Relaxed structures from a DFT study of interstitial H in amorphous InGaZnO4 of low density (5.24 g/cm³)

They can include metastable forms and reference structures, such as a clean host or a free molecule. Learned potentials proposed many of the starting structures, and made any amorphous part.

A periodic cell (Ga24HIn24O96Zn24, charge +1), relaxed in r2SCAN:
169
Lattice="13.4954 0 0 0 13.4954 0 0 0 13.4954" pbc="T T T"
Zn 11.711 1.751 0.102
O 9.964 9.64 0.102
O 4.72 11.155 0.136
O 9.801 1.545 0.175
Ga 6.066 7.757 0.239
O 4.589 1.033 0.298
O 2.011 12.757 0.29
In 8.981 13.156 0.366
O 12.99 0.287 0.659
Ga 0.782 5.96 0.745
O 2.565 6.382 0.714
O 12.837 10.438 0.661
Zn 8.602 2.844 0.817
O 6.158 5.974 0.762
O 2.061 9.631 0.82
O 0.821 4.126 1.017
Zn 3.018 11.245 1.019
Zn 1.231 1.026 1.062
Ga 11.098 10.573 1.137
In 5.825 12.594 1.096
Zn 8.931 8.326 1.16
O 10.684 12.333 1.194
H 2.468 3.713 1.512
O 4.722 8.082 1.468
Zn 0.392 9.133 1.593
In 4.251 5.611 1.685
O 7.796 12.323 1.847
O 13.434 7.144 1.878
O 3.316 3.718 2.011
O 11.889 2.14 2.134
In 4.274 1.868 2.338
O 10.177 7.478 2.328
In 11.815 0.037 2.445
Zn 13.151 3.574 2.377
Zn 11.668 6.401 2.637
O 8.784 3.13 2.668
O 5.085 0.037 2.816
O 2.077 1.068 2.854
O 5.881 3.127 2.918
O 5.942 10.791 2.913
O 11.507 4.527 2.976
Zn 5.201 9.023 3.006
O 8.343 9.311 2.971
O 11.16 10.158 2.989
Ga 7.82 11.055 3.175
Zn 1.66 12.686 3.166
Ga 10.481 2.72 3.293
O 2.983 11.337 3.349
O 13.28 12.414 3.415
O 10.225 0.793 3.559
Ga 10.005 8.805 3.58
O 0.391 9.521 3.57
O 4.454 5.882 3.717
Ga 7.42 2.718 3.84
Zn 0.595 7.484 3.885
Ga 12.625 10.761 3.974
O 0.38 3.573 4.225
In 4.848 12.051 4.207
O 2.366 7.921 4.259
Zn 2.181 9.841 4.432
O 12.543 6.581 4.541
O 8.956 11.766 4.472
In 1.82 2.261 4.607
Ga 8.959 0.108 4.684
O 3.864 2.521 4.722
In 5.091 4.222 4.694
O 7.565 1.234 4.904
O 5.108 8.605 4.882
In 12.15 4.447 5.034
O 10.528 3.129 5.109
O 7.062 3.883 5.301
O 10.369 8.418 5.309
In 3.793 7.018 5.4
O 6.38 11.203 5.549
O 12.177 10.994 5.721
Zn 10.375 11.644 5.945
Ga 6.279 9.426 5.982
O 4.341 12.979 6.018
O 2.067 1.051 6.303
Zn 4.203 1.411 6.272
O 2.114 10.639 6.278
O 9.861 0.019 6.369
In 11.924 7.316 6.409
O 4.543 5.335 6.48
Zn 10.512 1.894 6.618
O 7.647 8.409 6.684
Ga 9.399 8.871 6.794
Zn 2.518 12.559 6.834
O 12.115 5.275 6.958
O 0.028 8.461 6.982
O 12.324 2.316 7.115
In 7.278 2.962 7.107
O 2.981 7.751 7.246
In 0.102 10.621 7.246
O 9.625 10.573 7.401
In 5.735 11.973 7.392
O 5.393 2.092 7.617
O 5.546 9.749 7.714
In 0.59 1.344 7.767
In 3.442 9.732 7.806
O 10.529 7.884 7.883
O 0.824 12.629 7.896
O 8.919 2.085 7.992
O 1.081 3.485 7.958
Ga 12.784 3.918 7.979
Zn 8.811 0.021 8.058
Ga 1.333 7.756 8.062
Ga 5.065 5.345 8.241
O 3.786 11.815 8.349
Zn 6.896 8.078 8.449
O 6.799 4.609 8.455
O 6.958 13.139 8.478
O 5.384 7.059 8.937
O 12.372 10.928 8.908
O 1.659 9.42 8.969
Ga 10.551 10.85 8.994
O 0.878 6.358 9.138
Zn 1.914 4.621 9.221
O 9.982 12.564 9.309
In 5.662 1.147 9.435
O 3.871 4.75 9.527
O 8.36 7.188 9.527
O 13.371 1.091 9.692
O 12.184 3.857 9.715
Ga 10.12 7.83 9.678
Ga 7.768 5.432 9.84
In 0.128 12.482 9.946
Zn 8.92 2.412 10.039
Ga 3.668 12.092 10.181
O 9.151 4.342 10.285
Zn 10.866 5.048 10.349
O 9.913 9.58 10.251
O 11.445 6.85 10.536
Ga 12.226 2.191 10.576
O 2.303 13.21 10.63
O 10.511 1.501 10.705
O 7.281 1.557 10.656
O 5.17 13.017 10.73
Zn 5.236 6.991 10.793
Ga 1.849 9.71 10.819
O 3.614 10.345 10.819
In 0.08 6.799 10.996
Ga 10.488 13.16 10.977
O 4.418 2.122 11.051
O 1.859 4.044 11.14
Ga 3.695 3.851 11.193
O 6.919 10.611 11.248
Zn 7.102 12.556 11.235
O 6.644 5.732 11.275
O 0.723 11.006 11.334
O 12.181 12.751 11.526
O 1.632 8.097 11.668
O 9.163 12.246 11.931
In 8.731 10.038 12.002
Zn 5.215 10.228 12.01
In 3.068 0.68 12.305
O 12.633 2.781 12.274
O 4.872 8.121 12.263
In 6.09 1.745 12.439
Ga 0.784 3.596 12.609
O 0.027 5.587 12.594
O 4.469 4.519 12.685
Ga 6.26 4.835 12.822
O 7.016 13.469 13.045
O 1.845 2.117 13.12
In 0.055 12.037 13.056
O 7.196 3.327 13.185
O 7.634 8.473 13.293
In 3.048 8.177 13.368

A periodic cell (Ga24HIn24O96Zn24, charge +1), relaxed in HSE06:
169
Lattice="13.4954 0 0 0 13.4954 0 0 0 13.4954" pbc="T T T"
Zn 11.658 1.806 0.087
O 9.988 9.629 0.101
O 4.815 11.128 0.062
O 1.949 12.816 0.144
O 9.738 1.555 0.169
O 4.549 1.017 0.251
Ga 6.071 7.732 0.268
In 8.99 13.14 0.349
Zn 2.997 11.293 0.495
O 12.964 0.333 0.631
O 12.85 10.469 0.648
O 2.582 6.39 0.733
Zn 8.516 2.829 0.828
O 6.07 5.93 0.758
Ga 0.797 5.972 0.754
O 2.142 9.653 0.8
Zn 1.219 1.038 1.05
O 0.816 4.15 1.024
Ga 11.111 10.566 1.145
In 5.837 12.542 1.122
Zn 8.949 8.322 1.176
O 10.7 12.331 1.182
H 2.578 3.748 1.366
O 4.756 8.044 1.547
Zn 0.455 9.205 1.586
O 3.476 3.749 1.752
In 4.243 5.746 1.811
O 7.819 12.265 1.803
O 13.468 7.182 1.864
O 11.851 2.158 2.105
In 4.285 1.874 2.269
O 10.194 7.48 2.344
In 11.83 0.052 2.42
Zn 13.139 3.572 2.368
Zn 11.701 6.423 2.618
O 8.748 3.09 2.681
O 5.033 0.023 2.769
O 2.09 1.101 2.835
O 5.844 3.093 2.989
O 11.505 4.549 2.951
Zn 5.221 9.072 3.044
O 8.357 9.288 2.976
O 11.185 10.142 2.989
O 5.956 10.837 2.959
Ga 7.839 11.027 3.154
Ga 10.457 2.709 3.278
Zn 1.718 12.711 3.253
O 13.301 12.434 3.371
O 10.264 0.773 3.566
Ga 10.017 8.799 3.599
O 0.427 9.556 3.562
O 2.993 11.424 3.701
O 4.382 5.831 3.81
Ga 7.39 2.619 3.851
Zn 0.604 7.522 3.876
Ga 12.651 10.788 3.953
O 0.35 3.531 4.222
O 2.366 7.932 4.331
In 4.898 12.127 4.273
O 8.977 11.707 4.447
O 12.562 6.597 4.542
Zn 2.195 9.849 4.523
Ga 8.967 0.045 4.625
In 1.806 2.252 4.623
O 7.48 1.027 4.698
In 5.12 4.203 4.749
O 3.812 2.588 4.807
O 5.146 8.581 4.908
In 12.138 4.467 4.983
O 10.539 3.13 5.079
O 7.071 3.755 5.344
O 10.342 8.387 5.33
In 3.807 7.039 5.447
O 6.352 11.181 5.625
O 12.197 11.018 5.697
Zn 10.368 11.612 5.947
Ga 6.27 9.405 6.049
O 4.376 13.023 6.103
O 2.022 1.015 6.281
Zn 4.19 1.447 6.318
O 9.813 13.49 6.334
In 11.927 7.3 6.409
O 2.083 10.605 6.395
O 4.68 5.416 6.482
Zn 10.465 1.868 6.563
O 7.62 8.401 6.788
Ga 9.38 8.813 6.832
Zn 2.526 12.539 6.848
O 12.078 5.243 6.913
O 0.009 8.454 7.014
O 12.253 2.227 7.142
In 7.262 3.075 7.241
In 0.076 10.621 7.242
O 2.984 7.739 7.292
O 9.658 10.524 7.402
In 5.72 11.955 7.445
In 0.548 1.312 7.742
O 5.418 2.109 7.657
O 5.515 9.711 7.775
O 1 3.449 7.864
Ga 12.701 3.856 7.922
O 10.558 7.856 7.893
In 3.424 9.718 7.871
O 0.809 12.63 7.899
Zn 8.79 0.013 8.031
O 8.891 2.081 7.978
Ga 1.326 7.758 8.08
Ga 5.06 5.396 8.265
O 3.795 11.786 8.397
O 6.958 13.113 8.507
O 6.802 4.672 8.554
Zn 6.82 8.098 8.579
O 12.375 10.935 8.903
O 1.669 9.381 9.029
Ga 10.558 10.845 8.993
Zn 1.803 4.592 9.136
O 0.859 6.368 9.155
O 5.37 7.002 9.15
O 3.768 4.575 9.271
O 9.967 12.552 9.288
In 5.705 1.142 9.433
O 8.403 7.232 9.516
O 13.385 1.089 9.694
O 12.183 3.834 9.681
Ga 10.158 7.839 9.686
Ga 7.836 5.498 9.903
In 0.128 12.488 9.928
Zn 8.948 2.439 10.026
O 9.212 4.359 10.229
Ga 3.683 12.112 10.218
O 9.966 9.582 10.272
Zn 10.924 5.056 10.364
Ga 12.228 2.183 10.562
O 11.474 6.866 10.566
O 2.334 13.257 10.597
O 10.513 1.491 10.704
O 7.258 1.686 10.652
O 5.203 13.039 10.726
Ga 1.832 9.729 10.853
O 3.585 10.391 10.909
Ga 10.461 13.153 10.948
Ga 3.665 3.855 10.988
Zn 5.167 6.649 11.006
In 0.092 6.829 11.006
O 4.405 2.154 11.072
O 1.834 4.011 11.077
O 6.97 10.527 11.196
O 0.732 11.057 11.338
Zn 7.072 12.456 11.268
O 6.985 5.868 11.474
O 12.154 12.746 11.483
O 1.596 8.129 11.717
O 9.161 12.228 11.926
In 8.764 10.005 12.005
Zn 5.275 10.104 11.954
O 4.566 5.004 12.069
In 3.013 0.788 12.247
O 12.613 2.811 12.254
O 4.88 8.108 12.311
In 6.075 1.661 12.413
Ga 0.765 3.635 12.587
O 0.081 5.598 12.583
Ga 6.279 4.842 12.797
In 13.462 12.087 13.025
O 7.009 13.422 13.046
O 1.821 2.175 13.13
O 6.994 3.273 13.304
In 3.065 8.154 13.361
O 7.615 8.506 13.361

A periodic cell (Ga24HIn24O96Zn24, charge +1), relaxed in r2SCAN:
169
Lattice="13.4954 0 0 0 13.4954 0 0 0 13.4954" pbc="T T T"
H 0.194 1.023 0.14
O 9.928 9.691 0.091
O 9.415 1.701 0.195
O 4.743 11.002 0.176
O 4.476 0.972 0.346
Ga 6.019 7.761 0.307
In 8.899 13.192 0.271
O 2.054 12.511 0.394
O 13.225 0.276 0.588
O 12.813 10.43 0.64
Ga 0.737 5.947 0.706
O 2.522 6.294 0.688
O 1.979 9.555 0.653
O 6.048 5.95 0.76
O 10.747 12.46 0.919
Zn 8.185 2.918 1.029
O 0.654 4.102 0.958
Ga 11.073 10.663 1.068
Zn 2.174 2.853 1.185
Zn 8.923 8.389 1.216
Zn 3.098 11.001 1.214
In 5.857 12.411 1.167
O 4.636 8.039 1.532
Zn 0.368 9.096 1.55
O 3.754 3.679 1.692
In 4.206 5.707 1.81
O 11.727 2.18 1.889
O 13.409 7.111 1.857
O 7.893 12.363 1.857
Zn 1.277 13.335 1.985
In 11.739 0.116 2.288
O 10.313 7.594 2.29
Zn 13.081 3.483 2.382
In 4.5 1.871 2.451
Zn 11.649 6.367 2.65
O 2.171 1.413 2.656
O 8.778 3.248 2.759
O 5.128 13.46 2.845
O 11.187 10.359 2.942
O 6.082 10.804 2.893
O 11.493 4.493 2.988
Zn 4.859 9.248 2.998
O 8.472 9.344 2.99
O 6.055 3.097 3.114
O 13.326 12.576 3.134
O 3.403 10.783 3.243
Ga 7.915 11.066 3.169
Ga 10.465 2.749 3.268
O 10.234 0.825 3.53
O 0.405 9.562 3.508
Ga 10.156 8.91 3.56
O 4.368 5.8 3.821
Ga 12.752 10.943 3.819
Zn 0.554 7.49 3.874
Ga 7.572 2.785 4.071
O 0.311 3.408 4.199
In 4.899 11.966 4.238
O 2.314 7.855 4.292
Zn 2.193 9.797 4.423
O 12.534 6.534 4.535
O 9.007 11.784 4.486
In 1.85 2.178 4.591
Ga 9.027 0.109 4.723
O 3.896 2.519 4.744
In 5.162 4.21 4.789
O 5.065 8.627 4.885
In 12.157 4.404 5.043
O 7.692 1.274 5.078
O 10.511 3.107 5.104
O 10.424 8.472 5.298
In 3.796 7.026 5.427
O 7.139 3.947 5.481
O 12.303 11.147 5.584
O 6.413 11.161 5.608
Zn 10.462 11.613 5.911
Ga 6.268 9.373 5.995
O 4.378 12.935 6.028
O 2.09 1.012 6.3
Zn 4.23 1.367 6.265
O 2.142 10.622 6.257
In 11.918 7.294 6.396
O 9.92 13.474 6.398
O 4.631 5.376 6.502
Zn 10.474 1.87 6.623
O 7.627 8.368 6.738
Ga 9.377 8.842 6.767
Zn 2.545 12.536 6.819
O 0.036 8.454 6.902
O 12.075 5.243 6.951
O 12.284 2.255 7.101
In 7.306 2.939 7.243
In 0.117 10.617 7.153
O 3.003 7.733 7.269
O 9.662 10.55 7.346
In 5.757 11.931 7.445
O 5.422 2.016 7.623
In 0.561 1.293 7.726
O 1.024 3.431 7.849
In 3.447 9.726 7.822
O 5.541 9.697 7.751
Ga 12.733 3.861 7.944
O 10.531 7.873 7.856
O 0.845 12.606 7.885
Ga 1.326 7.754 8.004
O 8.947 2.016 8.066
Zn 8.825 13.452 8.065
Ga 5.08 5.318 8.266
O 3.782 11.821 8.383
Zn 6.822 8.04 8.526
O 6.784 4.542 8.593
O 6.986 13.064 8.586
O 12.382 10.874 8.82
O 1.648 9.394 8.932
O 0.827 6.335 9.04
Ga 10.564 10.792 8.953
Zn 1.848 4.616 9.062
O 5.38 6.948 9.116
O 3.771 4.501 9.263
O 10.047 12.519 9.285
In 5.624 1.131 9.46
O 8.378 7.146 9.491
Ga 10.112 7.802 9.647
O 13.329 1.03 9.662
O 12.158 3.787 9.683
Ga 7.799 5.414 9.921
In 0.099 12.405 9.899
Zn 8.888 2.355 10.108
O 9.918 9.55 10.235
Ga 3.63 12.081 10.227
O 9.183 4.276 10.287
Zn 10.873 5.019 10.327
Ga 12.152 2.108 10.51
O 11.451 6.817 10.493
O 7.207 1.598 10.699
O 5.136 13.013 10.739
O 10.465 1.415 10.819
Ga 1.873 9.631 10.781
O 3.607 10.313 10.806
O 2.235 13.124 10.778
In 0.072 6.775 10.917
Ga 3.608 3.806 10.994
O 1.76 4.016 11.019
Zn 5.146 6.657 10.981
Ga 10.504 13.05 10.98
O 4.318 2.102 11.103
O 6.889 10.517 11.175
O 0.676 10.879 11.248
Zn 7.049 12.456 11.151
O 6.928 5.809 11.472
O 12.205 12.664 11.516
O 1.647 7.998 11.587
O 9.103 12.215 11.876
O 4.453 5.032 12.05
In 8.684 9.987 11.986
Zn 5.208 10.122 12.008
O 12.464 2.788 12.217
O 4.875 8.092 12.292
In 5.959 1.583 12.445
Ga 0.614 3.636 12.438
In 2.908 0.572 12.502
O 13.487 5.56 12.534
Ga 6.148 4.837 12.805
O 1.559 2.059 13.046
In 0.142 11.899 12.978
O 6.904 13.313 13.018
In 3.036 8.079 13.317
O 6.781 3.243 13.357
O 7.579 8.525 13.401
Zn 11.206 2.164 13.451

A periodic cell (Ga24HIn24O96Zn24, charge +1), relaxed in HSE06:
169
Lattice="13.4954 0 0 0 13.4954 0 0 0 13.4954" pbc="T T T"
H 0.215 1.021 0.142
O 9.927 9.679 0.093
O 9.476 1.682 0.203
O 4.744 11.035 0.182
O 4.437 1.047 0.309
Ga 6.02 7.746 0.308
In 8.918 13.197 0.287
O 2.01 12.509 0.411
O 13.191 0.293 0.56
O 12.803 10.423 0.612
Ga 0.755 5.937 0.697
O 2.537 6.294 0.7
O 2.004 9.538 0.676
O 6.029 5.935 0.757
O 10.752 12.443 0.948
Zn 8.236 2.915 0.984
O 0.651 4.1 0.955
Ga 11.072 10.647 1.073
Zn 2.172 2.85 1.186
Zn 8.925 8.365 1.213
Zn 3.096 11.009 1.211
In 5.901 12.375 1.185
O 4.653 8.036 1.537
Zn 0.369 9.107 1.535
O 3.74 3.681 1.714
In 4.209 5.697 1.822
O 13.421 7.103 1.84
O 7.926 12.31 1.836
O 11.753 2.169 1.924
Zn 1.252 13.344 2
In 11.729 0.112 2.302
O 10.296 7.559 2.298
In 4.502 1.874 2.427
Zn 13.1 3.485 2.402
Zn 11.664 6.363 2.633
O 2.155 1.417 2.674
O 8.775 3.228 2.744
O 5.107 13.455 2.798
O 11.194 10.311 2.937
O 6.096 10.813 2.898
O 11.502 4.491 2.982
Zn 4.875 9.248 3.007
O 8.475 9.322 2.993
O 6.032 3.097 3.115
O 13.3 12.563 3.128
Ga 7.93 11.043 3.171
Ga 10.464 2.751 3.268
O 3.421 10.785 3.258
O 10.238 0.825 3.53
O 0.41 9.568 3.496
Ga 10.149 8.873 3.562
O 4.347 5.788 3.826
Ga 12.742 10.927 3.817
Zn 0.56 7.492 3.853
Ga 7.555 2.765 4.045
O 0.33 3.425 4.22
In 4.902 11.987 4.22
O 2.306 7.856 4.322
Zn 2.193 9.799 4.421
O 12.539 6.542 4.537
O 9.013 11.774 4.478
In 1.863 2.194 4.6
Ga 9.023 0.097 4.701
O 3.892 2.535 4.768
In 5.159 4.213 4.787
O 5.089 8.593 4.879
O 7.66 1.226 4.99
In 12.165 4.419 5.025
O 10.54 3.112 5.094
O 10.416 8.44 5.301
In 3.797 7.027 5.428
O 7.129 3.913 5.471
O 12.299 11.142 5.577
O 6.381 11.158 5.592
Zn 10.455 11.617 5.917
Ga 6.251 9.377 6
O 4.353 12.942 6.002
O 2.065 1.026 6.302
Zn 4.236 1.377 6.28
O 2.11 10.627 6.265
In 11.924 7.288 6.399
O 9.905 13.48 6.379
O 4.655 5.398 6.493
Zn 10.468 1.874 6.613
O 7.622 8.397 6.756
Ga 9.382 8.821 6.771
Zn 2.521 12.546 6.812
O 12.089 5.238 6.929
O 0.009 8.46 6.951
O 12.273 2.234 7.126
In 0.095 10.625 7.152
In 7.285 2.984 7.263
O 2.986 7.749 7.259
O 9.69 10.523 7.343
In 5.716 11.933 7.412
O 5.423 2.044 7.639
In 0.555 1.299 7.733
O 5.498 9.721 7.726
In 3.42 9.739 7.81
O 1.002 3.43 7.866
Ga 12.715 3.852 7.935
O 10.527 7.843 7.856
O 0.821 12.614 7.886
O 8.92 2.037 8.046
Ga 1.325 7.764 8.024
Zn 8.805 13.462 8.042
Ga 5.074 5.343 8.263
O 3.765 11.829 8.378
Zn 6.841 8.018 8.526
O 6.951 13.096 8.474
O 6.783 4.575 8.6
O 12.37 10.893 8.816
O 1.664 9.393 8.954
Ga 10.554 10.793 8.959
Zn 1.827 4.616 9.081
O 0.834 6.359 9.078
O 5.384 6.963 9.122
O 3.759 4.537 9.247
O 9.996 12.503 9.29
In 5.665 1.117 9.447
O 8.395 7.142 9.502
O 13.338 1.028 9.668
O 12.134 3.781 9.667
Ga 10.125 7.8 9.652
Ga 7.806 5.421 9.938
In 0.084 12.411 9.891
Zn 8.891 2.357 10.105
O 9.92 9.546 10.241
Ga 3.649 12.098 10.224
O 9.178 4.279 10.306
Zn 10.878 5.012 10.36
Ga 12.155 2.109 10.499
O 11.454 6.821 10.516
O 7.242 1.521 10.708
O 5.173 13.002 10.711
O 10.475 1.408 10.787
Ga 1.877 9.659 10.796
O 3.605 10.341 10.826
O 2.273 13.147 10.794
In 0.067 6.813 10.935
O 4.393 2.124 11.039
Ga 3.639 3.798 10.957
O 1.79 3.971 11.021
Zn 5.151 6.659 10.988
Ga 10.484 13.054 10.967
O 6.905 10.537 11.235
O 0.694 10.927 11.249
Zn 7.053 12.476 11.232
O 6.934 5.818 11.483
O 12.183 12.651 11.495
O 1.619 8.04 11.617
O 9.109 12.225 11.906
O 4.471 5.016 12.027
In 8.696 9.984 11.996
Zn 5.203 10.126 12.019
O 12.471 2.804 12.197
O 4.865 8.092 12.305
In 5.95 1.592 12.43
Ga 0.629 3.624 12.427
In 2.875 0.55 12.535
O 0.036 5.56 12.517
Ga 6.153 4.832 12.801
In 0.101 11.915 12.972
O 1.535 2.04 13.064
O 6.906 13.359 13.079
O 6.812 3.24 13.324
In 3.041 8.071 13.332
O 7.581 8.497 13.4
Zn 11.281 2.136 13.481

A periodic cell (Ga24HIn24O96Zn24, charge +1), relaxed in r2SCAN:
169
Lattice="13.4954 0 0 0 13.4954 0 0 0 13.4954" pbc="T T T"
Zn 11.477 1.908 0.045
H 0.286 1.038 0.115
O 9.922 9.694 0.101
O 9.602 1.631 0.205
O 4.709 11.06 0.158
O 4.48 0.98 0.345
Ga 6.023 7.756 0.307
In 8.934 13.174 0.287
O 1.981 12.544 0.415
O 13.123 0.383 0.483
O 12.817 10.418 0.636
Ga 0.746 5.942 0.701
O 2.532 6.287 0.682
O 1.995 9.554 0.664
O 6.065 5.948 0.767
Zn 8.353 2.867 0.933
O 10.79 12.444 0.944
O 0.653 4.098 0.957
Ga 11.082 10.639 1.083
Zn 2.174 2.856 1.188
Zn 8.918 8.388 1.222
Zn 3.071 11.033 1.207
In 5.868 12.419 1.17
O 4.64 8.037 1.529
Zn 0.381 9.091 1.544
O 3.763 3.673 1.674
In 4.217 5.699 1.807
O 7.908 12.326 1.846
O 13.418 7.108 1.853
O 11.809 2.128 2.028
Zn 1.245 13.362 2.007
O 10.318 7.601 2.285
In 11.695 0.073 2.393
Zn 13.115 3.502 2.417
In 4.507 1.88 2.459
Zn 11.653 6.368 2.637
O 2.143 1.431 2.671
O 8.795 3.226 2.718
O 5.139 13.47 2.847
O 6.071 10.805 2.882
O 11.5 4.497 2.982
Zn 4.844 9.251 2.994
O 8.463 9.331 3.006
O 11.182 10.355 2.959
O 6.046 3.123 3.115
O 13.328 12.557 3.134
O 3.389 10.792 3.238
Ga 7.904 11.053 3.179
Ga 10.473 2.748 3.281
O 10.165 0.821 3.546
O 0.409 9.553 3.505
Ga 10.149 8.899 3.569
O 4.344 5.794 3.821
Ga 12.755 10.919 3.833
Zn 0.558 7.481 3.871
Ga 7.579 2.809 4.037
O 0.353 3.485 4.231
In 4.886 11.968 4.23
O 2.311 7.858 4.299
Zn 2.193 9.798 4.429
O 12.525 6.55 4.532
O 8.98 11.788 4.501
In 1.856 2.21 4.611
O 3.905 2.522 4.742
Ga 8.975 0.112 4.753
In 5.171 4.22 4.792
O 5.059 8.624 4.878
In 12.154 4.425 5.043
O 7.666 1.313 5.089
O 10.521 3.112 5.108
O 10.421 8.468 5.305
In 3.791 7.025 5.432
O 7.161 3.978 5.457
O 6.399 11.157 5.593
O 12.299 11.154 5.588
Zn 10.452 11.618 5.912
Ga 6.261 9.37 5.989
O 4.369 12.939 6.019
O 2.092 1.024 6.307
Zn 4.239 1.372 6.267
O 2.139 10.628 6.26
In 11.922 7.304 6.401
O 9.912 13.48 6.398
O 4.638 5.383 6.505
Zn 10.479 1.877 6.633
O 7.621 8.367 6.734
Ga 9.371 8.837 6.772
Zn 2.542 12.544 6.819
O 0.037 8.463 6.912
O 12.078 5.255 6.954
O 12.291 2.262 7.107
In 7.308 2.941 7.206
In 0.116 10.623 7.162
O 3.002 7.741 7.277
O 9.659 10.546 7.343
In 5.749 11.932 7.43
O 5.418 2.042 7.622
In 0.571 1.306 7.737
O 5.537 9.699 7.746
In 3.442 9.733 7.832
O 1.032 3.443 7.856
Ga 12.741 3.874 7.944
O 10.534 7.88 7.862
O 0.843 12.612 7.887
Ga 1.327 7.761 8.016
O 8.945 2.028 8.051
Zn 8.818 13.466 8.063
Ga 5.09 5.316 8.269
O 3.783 11.827 8.382
Zn 6.818 8.041 8.521
O 6.971 13.094 8.537
O 6.794 4.539 8.586
O 12.374 10.885 8.822
O 1.641 9.406 8.943
Ga 10.555 10.79 8.953
Zn 1.855 4.62 9.08
O 0.832 6.342 9.052
O 5.389 6.944 9.126
O 3.781 4.511 9.272
O 10.01 12.506 9.28
In 5.643 1.137 9.454
O 8.377 7.153 9.483
O 13.342 1.038 9.67
O 12.173 3.803 9.683
Ga 10.112 7.802 9.652
Ga 7.806 5.419 9.911
In 0.095 12.415 9.899
Zn 8.887 2.37 10.091
O 9.914 9.551 10.24
Ga 3.646 12.089 10.227
O 9.19 4.285 10.277
Zn 10.882 5.018 10.347
Ga 12.153 2.121 10.505
O 11.448 6.824 10.506
O 7.225 1.582 10.704
O 5.157 13.014 10.735
O 10.466 1.417 10.752
Ga 1.863 9.655 10.794
O 3.605 10.32 10.805
O 2.255 13.136 10.777
In 0.067 6.792 10.922
Ga 3.636 3.808 11
O 1.79 4.011 11.031
Zn 5.17 6.647 10.994
Ga 10.476 13.066 10.958
O 4.341 2.103 11.102
O 6.884 10.534 11.205
Zn 7.052 12.473 11.201
O 0.677 10.912 11.267
O 6.959 5.816 11.479
O 12.172 12.66 11.494
O 1.636 8.021 11.597
O 9.102 12.217 11.885
In 8.684 9.987 11.99
Zn 5.197 10.13 12.018
O 4.502 5.011 12.064
O 12.479 2.796 12.203
O 4.879 8.094 12.293
Ga 0.622 3.633 12.428
In 2.917 0.568 12.505
In 5.97 1.605 12.453
O 0.008 5.561 12.527
Ga 6.205 4.83 12.818
In 0.074 11.937 12.983
O 1.559 2.046 13.057
O 6.931 13.353 13.051
O 6.877 3.239 13.346
In 3.039 8.077 13.316
O 7.58 8.527 13.404
